Relaxed surfaces of NaCd2 (P6/mmm)

Miller indices refer to the conventional cell with roughly a = 5.0 Å, c = 3.2 Å. A slab's termination, or an adsorbate's site, needn't be the most stable one. Unless it was free, the lattice is the bulk crystal's, which may come from another functional.

A (0001) slab (10 Cd and 5 Na atoms), relaxed in PBEsol with the first 6 atoms held:
15
Lattice="5.0317 0 0 -2.5158 4.3576 0 0 0 28.9962" pbc="T T F"
Cd 2.516 1.453 12.135
Cd 0 2.905 12.135
Na 0 0 13.711
Cd 2.516 1.453 15.286
Cd 0 2.905 15.286
Na 0 0 16.861
Na 0 0 7.392
Cd 2.516 1.453 9.064
Cd 0 2.905 9.064
Na 0 0 10.567
Cd 2.516 1.453 18.359
Cd 0 2.905 18.359
Na 0 0 20.125
Cd 2.516 1.453 21.423
Cd 0 2.905 21.423

A (0001) slab (20 Cd and 10 Na atoms), relaxed in PBEsol:
30
Lattice="5.0317 0 0 0 8.7152 0 0 0 30.5713" pbc="T T F"
Na 0 0 7.454
Cd 2.516 1.448 9.119
Cd 2.516 7.267 9.119
Cd 0 2.896 9.207
Cd 0 5.819 9.207
Na 2.516 4.358 10.442
Na 0 0 10.623
Cd 2.516 1.456 12.149
Cd 2.516 7.259 12.149
Cd 0 2.905 12.267
Cd 0 5.81 12.267
Na 0 0 13.731
Na 2.516 4.358 13.701
Cd 2.516 1.453 15.224
Cd 2.516 7.262 15.224
Cd 0 2.904 15.347
Cd 0 5.811 15.347
Na 2.516 4.358 16.84
Na 0 0 16.871
Cd 2.516 1.453 18.305
Cd 2.516 7.262 18.305
Cd 0 2.902 18.422
Cd 0 5.813 18.422
Na 2.516 4.358 19.948
Na 0 0 20.13
Cd 2.516 1.461 21.364
Cd 2.516 7.254 21.364
Cd 0 2.91 21.452
Cd 0 5.806 21.452
Na 2.516 4.358 23.118

A (10-11) slab (12 Cd and 6 Na atoms), relaxed in PBEsol:
18
Lattice="5.0317 0 0 2.5158 5.377 0 0 0 28.4359" pbc="T T F"
Na 5.032 1.912 7.462
Cd 5.032 5.269 7.747
Cd 2.516 4.043 8.266
Cd 2.516 1.713 10.013
Na 5.032 3.643 10.422
Cd 5.032 0.425 10.78
Cd 2.516 3.471 12.535
Na 2.516 0.189 12.919
Cd 5.032 2.281 13.388
Cd 2.516 5.262 15.048
Na 2.516 1.976 15.517
Cd 5.032 4.071 15.901
Cd 5.032 1.74 17.656
Na 2.516 3.9 18.013
Cd 2.516 0.453 18.422
Cd 5.032 3.5 20.17
Cd 2.516 2.273 20.689
Na 5.032 0.253 20.974

A (10-12) slab (40 Cd and 20 Na atoms), relaxed in PBEsol:
60
Lattice="5.0317 0 0 0 18.5341 0 0 0 29.6333" pbc="T T F"
Na 0 0.031 7.411
Cd 0 12.686 8.237
Cd 0 3.29 8.26
Cd 2.516 1.999 8.504
Na 2.516 5.339 8.564
Cd 2.516 11.354 8.642
Na 2.516 14.669 8.563
Cd 2.516 17.818 9.504
Cd 2.516 8.554 9.599
Cd 0 16.422 9.92
Cd 0 7.144 9.951
Na 0 10.303 10.296
Na 0 1.052 10.468
Cd 0 4.417 10.947
Cd 0 13.724 10.986
Cd 2.516 3.005 11.369
Cd 2.516 12.32 11.477
Na 2.516 6.237 11.818
Na 2.516 15.548 11.817
Cd 2.516 0.275 12.413
Cd 2.516 9.558 12.458
Cd 0 8.162 12.864
Cd 0 17.431 12.9
Na 0 11.432 13.329
Na 0 2.168 13.357
Cd 0 5.414 13.827
Cd 0 14.699 13.879
Cd 2.516 4.036 14.312
Cd 2.516 13.321 14.332
Na 2.516 7.298 14.808
Na 2.516 16.591 14.825
Cd 2.516 1.318 15.321
Cd 2.516 10.568 15.301
Cd 0 9.19 15.754
Cd 0 18.475 15.807
Na 0 3.187 16.276
Na 0 12.457 16.305
Cd 0 6.457 16.733
Cd 0 15.726 16.769
Cd 2.516 5.08 17.22
Cd 2.516 14.331 17.175
Na 2.516 8.341 17.816
Na 2.516 17.652 17.816
Cd 2.516 11.568 18.156
Cd 2.516 2.349 18.264
Cd 0 10.165 18.648
Cd 0 0.937 18.686
Na 0 4.302 19.165
Na 0 13.586 19.337
Cd 0 7.467 19.713
Cd 0 16.745 19.682
Cd 2.516 15.334 20.035
Cd 2.516 6.071 20.13
Cd 2.516 12.535 20.991
Na 2.516 0.015 21.069
Cd 2.516 3.356 21.129
Na 2.516 9.22 21.071
Cd 0 2.065 21.373
Cd 0 11.202 21.397
Na 0 5.324 22.223

A (11-22) slab (40 Cd and 20 Na atoms), relaxed in PBEsol:
60
Lattice="5.9365 0 0 0 17.4303 0 0 0 28.1706" pbc="T T F"
Na 2.248 13.073 7.131
Cd 5.315 11.644 7.699
Cd 5.315 14.502 7.699
Na 0.066 0.13 8.448
Na 0.066 8.585 8.448
Cd 3.069 10.208 8.738
Cd 3.069 15.938 8.738
Cd 3.085 1.319 9.145
Cd 3.085 7.396 9.145
Na 3.915 4.358 9.694
Na 3.791 13.073 10.141
Cd 0.972 2.933 10.198
Cd 0.972 5.782 10.198
Cd 0.945 11.604 10.16
Cd 0.945 14.542 10.16
Cd 4.65 10.163 11.388
Cd 4.65 15.983 11.388
Cd 4.76 1.466 11.509
Cd 4.76 7.249 11.509
Na 1.625 8.782 11.462
Na 1.625 17.364 11.462
Na 5.458 4.358 12.733
Na 5.507 13.073 12.741
Cd 2.545 2.902 12.771
Cd 2.545 5.814 12.771
Cd 2.544 11.62 12.783
Cd 2.544 14.525 12.783
Cd 0.375 1.449 14.085
Cd 0.375 7.266 14.085
Na 3.343 8.724 14.085
Cd 0.375 10.185 14.085
Cd 0.375 15.961 14.085
Na 3.343 17.422 14.085
Cd 4.142 2.902 15.399
Na 1.229 4.358 15.438
Cd 4.142 5.814 15.399
Cd 4.143 11.62 15.387
Na 1.18 13.073 15.43
Cd 4.143 14.525 15.387
Cd 1.927 1.466 16.661
Cd 1.927 7.249 16.661
Na 5.061 8.782 16.709
Na 5.061 17.364 16.709
Cd 2.037 10.163 16.782
Cd 2.037 15.983 16.782
Cd 5.715 2.933 17.972
Cd 5.715 5.782 17.972
Cd 5.742 11.604 18.01
Na 2.896 13.073 18.03
Cd 5.742 14.542 18.01
Na 2.771 4.358 18.477
Cd 3.602 1.319 19.025
Cd 3.602 7.396 19.025
Cd 3.618 10.208 19.433
Cd 3.618 15.938 19.433
Na 0.685 0.13 19.723
Na 0.685 8.585 19.723
Cd 1.372 11.644 20.472
Cd 1.372 14.502 20.472
Na 4.439 13.073 21.04
